Relaxed structures from a DFT study of the etch step (*O)2SiF2 + CF2(g) → (*O)SiF2-CF2-*O (CF2 inserting into the Si-O back bond; once the site has reacted with 1 HF) on amorphous SiO2 with 4.1 OH per nm²

They can include metastable forms, forms that only their symmetry keeps from distorting, and reference structures, such as a clean host or a free molecule. Many lattices were held, and may come from another functional. Learned potentials proposed many of the starting structures, and made any amorphous part.

A slab (1 C, 4 F, 12 H, 59 O and 29 Si atoms), relaxed in r2SCAN+rVV10 with the first 34 atoms held:
105
Lattice="12.0481 0 0 -0.1842 12.0409 0 0 0 27.5" pbc="T T F"
H 6.495 8.504 6
H 1.397 2.37 6.221
H 5.891 4.253 6.189
H 11.44 11.547 6.235
O 0.269 11.591 6.618
O 0.771 2.226 6.933
O 8.161 3.645 7.092
H 10.633 4.226 7.212
Si 6.606 3.958 7.436
Si 6.571 8.685 7.449
Si 0.771 0.764 7.654
O 7.192 10.182 7.743
H 2.94 4.14 7.884
Si 9.444 3.98 8.027
O 5.941 2.668 8.148
O 7.549 7.546 8.092
O 5.076 8.57 8.086
O 2.237 0.405 8.21
O 6.488 5.182 8.481
O 9.145 0.083 8.704
O 11.695 0.874 8.784
O 9.067 5.368 8.81
O 3.884 10.753 8.875
O 9.703 2.679 8.951
Si 7.654 6.183 8.968
Si 7.948 10.878 9
Si 3.326 0.06 9.347
Si 10.2 1.178 9.301
Si 4.285 9.267 9.312
O 8.806 9.659 9.647
O 2.968 8.441 9.835
O 6.863 11.426 10.101
O 5.329 9.28 10.562
O 2.308 11.819 10.685
Si 2.957 4.265 9.35
O 2.965 5.864 9.487
Si 5.35 2.517 9.647
O 4.478 1.151 9.659
O 4.33 3.711 10.002
O 1.734 3.557 10.182
O 7.342 6.47 10.526
Si 2.864 7.017 10.585
O 6.601 2.643 10.657
O 10.262 1.029 10.904
Si 9.269 9.529 11.198
O 1.453 6.786 11.348
O 10.822 9.883 11.4
O 4.173 7.025 11.557
Si 1.292 3.236 11.722
Si 7.16 11.56 11.709
O 11.73 3.055 11.772
O 8.995 8.051 11.761
O 9.058 3.146 11.891
Si 4.982 8.401 11.91
Si 10.38 2.197 12.027
Si 7.523 2.574 11.99
Si 7.677 7.132 11.95
O 8.393 10.579 12.064
Si 2.063 0.257 12.16
O 7.755 0.987 12.19
O 2.033 1.883 12.263
O 0.376 11.75 12.333
O 6.428 8.021 12.506
O 1.689 4.514 12.662
Si 11.648 10.384 12.688
Si 1.218 6.069 12.789
O 5.973 11.173 12.755
O 3.997 9.231 12.879
O 7.987 6.046 13.091
O 0.582 9.179 13.106
O 6.749 3.267 13.213
O 11.737 6.144 13.338
O 2.808 11.592 13.286
O 10.437 1.493 13.48
H 7.276 3.788 13.837
O 2.055 7.026 13.821
O 10.665 10.855 13.905
Si 3.425 10.259 13.988
Si 1.295 8.382 14.341
Si 6.095 11.131 14.384
Si 10.787 0.315 14.523
Si 8.252 6.298 14.678
O 9.703 7.013 14.813
H 8.117 10.238 14.763
Si 11.251 6.568 14.856
O 2.362 9.449 14.92
O 7.182 10.037 14.909
O 4.649 10.701 14.944
O 6.631 0.564 14.977
O 0.127 0.604 15.296
O 8.296 4.784 15.29
O 0.124 7.841 15.328
H 7.052 8.11 15.284
O 7.119 7.152 15.428
O 9.497 0.161 15.55
H 0.326 1.496 15.591
O 11.467 5.334 15.883
H 10.706 4.756 16.012
H 7.767 4.572 16.065
F 9.634 2.31 16.183
Si 7.133 1.21 16.348
C 9.04 1.077 16.437
F 6.726 2.733 16.427
F 6.513 0.491 17.598
F 9.459 0.743 17.691

A slab (1 C, 4 F, 12 H, 59 O and 29 Si atoms), relaxed in r2SCAN+rVV10 with the first 34 atoms held:
105
Lattice="12.0481 0 0 -0.1842 12.0409 0 0 0 27.5" pbc="T T F"
H 6.495 8.504 6
H 1.397 2.37 6.221
H 5.891 4.253 6.189
H 11.44 11.547 6.235
O 0.269 11.591 6.618
O 0.771 2.226 6.933
O 8.161 3.645 7.092
H 10.633 4.226 7.212
Si 6.606 3.958 7.436
Si 6.571 8.685 7.449
Si 0.771 0.764 7.654
O 7.192 10.182 7.743
H 2.94 4.14 7.884
Si 9.444 3.98 8.027
O 5.941 2.668 8.148
O 7.549 7.546 8.092
O 5.076 8.57 8.086
O 2.237 0.405 8.21
O 6.488 5.182 8.481
O 9.145 0.083 8.704
O 11.695 0.874 8.784
O 9.067 5.368 8.81
O 3.884 10.753 8.875
O 9.703 2.679 8.951
Si 7.654 6.183 8.968
Si 7.948 10.878 9
Si 3.326 0.06 9.347
Si 10.2 1.178 9.301
Si 4.285 9.267 9.312
O 8.806 9.659 9.647
O 2.968 8.441 9.835
O 6.863 11.426 10.101
O 5.329 9.28 10.562
O 2.308 11.819 10.685
Si 2.966 4.268 9.351
O 2.979 5.868 9.487
Si 5.354 2.513 9.642
O 4.48 1.15 9.661
O 4.339 3.709 10.006
O 1.743 3.569 10.185
O 7.349 6.455 10.537
O 6.637 2.631 10.611
Si 2.864 7.018 10.586
O 10.261 1.018 10.902
Si 9.264 9.529 11.203
O 1.455 6.786 11.349
O 10.819 9.875 11.4
O 4.171 7.03 11.563
Si 1.302 3.247 11.726
Si 7.157 11.567 11.71
O 11.74 3.052 11.759
O 8.978 8.053 11.776
O 9.076 3.138 11.852
Si 4.976 8.408 11.912
Si 10.396 2.193 12.018
Si 7.539 2.581 11.958
Si 7.666 7.127 11.965
O 8.4 10.599 12.057
Si 2.062 0.27 12.156
O 7.714 1.001 12.22
O 2.048 1.893 12.251
O 0.372 11.765 12.328
O 6.42 8.024 12.511
O 1.695 4.524 12.667
Si 11.649 10.393 12.68
Si 1.225 6.079 12.798
O 5.973 11.161 12.751
O 3.992 9.242 12.876
O 7.936 6.033 13.13
O 0.609 9.204 13.084
O 6.799 3.341 13.17
H 7.064 4.271 13.255
O 2.809 11.609 13.284
O 11.75 6.166 13.353
O 10.447 1.482 13.465
O 2.07 7.048 13.815
O 10.665 10.856 13.901
Si 3.431 10.279 13.982
Si 1.31 8.407 14.326
Si 6.098 11.155 14.382
Si 10.79 0.323 14.521
Si 8.289 6.364 14.714
O 9.715 7.135 14.727
O 6.623 0.602 14.944
Si 11.244 6.633 14.854
O 2.366 9.479 14.92
O 7.193 10.083 14.927
H 8.126 10.332 14.883
O 4.654 10.72 14.94
H 7.051 8.178 15.229
O 0.108 0.753 15.267
O 0.135 7.897 15.316
O 7.131 7.228 15.411
O 8.52 4.953 15.468
O 9.506 0.158 15.561
H 7.797 4.369 15.725
O 11.407 5.441 15.925
H 10.637 4.87 16.045
H 0.376 0.294 16.066
F 9.632 2.323 16.142
Si 7.135 1.288 16.29
F 6.792 2.831 16.284
C 9.036 1.107 16.417
F 6.463 0.658 17.562
F 9.431 0.793 17.685

A slab (1 C, 4 F, 12 H, 59 O and 29 Si atoms), relaxed in r2SCAN+rVV10 with the first 34 atoms held:
105
Lattice="12.0481 0 0 -0.1842 12.0409 0 0 0 27.5" pbc="T T F"
H 6.495 8.504 6
H 1.397 2.37 6.221
H 5.891 4.253 6.189
H 11.44 11.547 6.236
O 0.269 11.59 6.618
O 0.771 2.226 6.933
O 8.161 3.645 7.092
H 10.634 4.226 7.212
Si 6.606 3.958 7.436
Si 6.571 8.685 7.449
Si 0.771 0.764 7.654
O 7.192 10.182 7.744
H 2.94 4.14 7.884
Si 9.444 3.98 8.027
O 5.941 2.668 8.148
O 7.549 7.546 8.092
O 5.076 8.57 8.086
O 2.237 0.405 8.21
O 6.488 5.182 8.481
O 9.145 0.083 8.704
O 11.695 0.874 8.784
O 9.067 5.368 8.81
O 3.884 10.753 8.875
O 9.703 2.679 8.951
Si 7.654 6.183 8.968
Si 7.948 10.878 9
Si 3.326 0.06 9.346
Si 10.2 1.178 9.301
Si 4.285 9.267 9.312
O 8.806 9.659 9.647
O 2.968 8.441 9.835
O 6.863 11.426 10.101
O 5.329 9.28 10.562
O 2.308 11.819 10.685
Si 2.952 4.262 9.35
O 2.961 5.861 9.486
Si 5.351 2.517 9.647
O 4.479 1.15 9.66
O 4.324 3.706 10.003
O 1.725 3.558 10.182
O 7.359 6.479 10.527
O 6.61 2.645 10.644
Si 2.867 7.015 10.583
O 10.256 1.031 10.905
Si 9.277 9.544 11.195
O 1.457 6.784 11.349
O 10.831 9.904 11.378
O 4.177 7.02 11.554
Si 1.292 3.232 11.723
Si 7.161 11.563 11.71
O 11.73 3.041 11.791
O 9.009 8.07 11.77
O 9.049 3.142 11.909
Si 4.989 8.395 11.908
Si 10.37 2.192 12.036
Si 7.507 2.58 11.995
Si 7.698 7.139 11.954
O 8.408 10.599 12.059
Si 2.072 0.264 12.158
O 7.733 0.991 12.198
O 2.05 1.889 12.261
O 0.379 11.775 12.333
O 6.435 8.011 12.508
O 1.696 4.51 12.661
Si 11.661 10.398 12.665
Si 1.217 6.06 12.783
O 5.983 11.152 12.759
O 3.996 9.219 12.876
O 8.042 6.054 13.083
O 0.611 9.195 13.052
O 6.694 3.278 13.183
O 11.726 6.115 13.321
O 2.816 11.591 13.282
O 10.418 1.472 13.484
O 2.027 7.025 13.831
H 7.182 3.747 13.884
O 10.69 10.84 13.902
Si 3.427 10.254 13.98
Si 1.279 8.402 14.311
Si 6.098 11.12 14.388
Si 10.778 0.297 14.524
Si 8.245 6.209 14.687
Si 11.31 6.525 14.854
O 2.351 9.454 14.909
O 7.2 10.047 14.929
H 8.124 10.332 14.909
O 4.651 10.682 14.941
O 6.616 0.557 14.99
O 9.734 6.802 14.956
O 8.079 4.668 15.189
O 0.097 0.619 15.322
O 0.066 7.901 15.272
H 7.14 8.094 15.281
O 7.16 7.135 15.429
O 9.479 0.1 15.54
H 0.27 1.53 15.574
O 11.778 5.286 15.795
H 7.762 4.471 16.075
F 9.618 2.223 16.251
Si 7.123 1.125 16.393
C 9.029 0.989 16.465
F 6.708 2.638 16.566
H 11.856 5.445 16.738
F 6.513 0.331 17.604
F 9.454 0.602 17.705
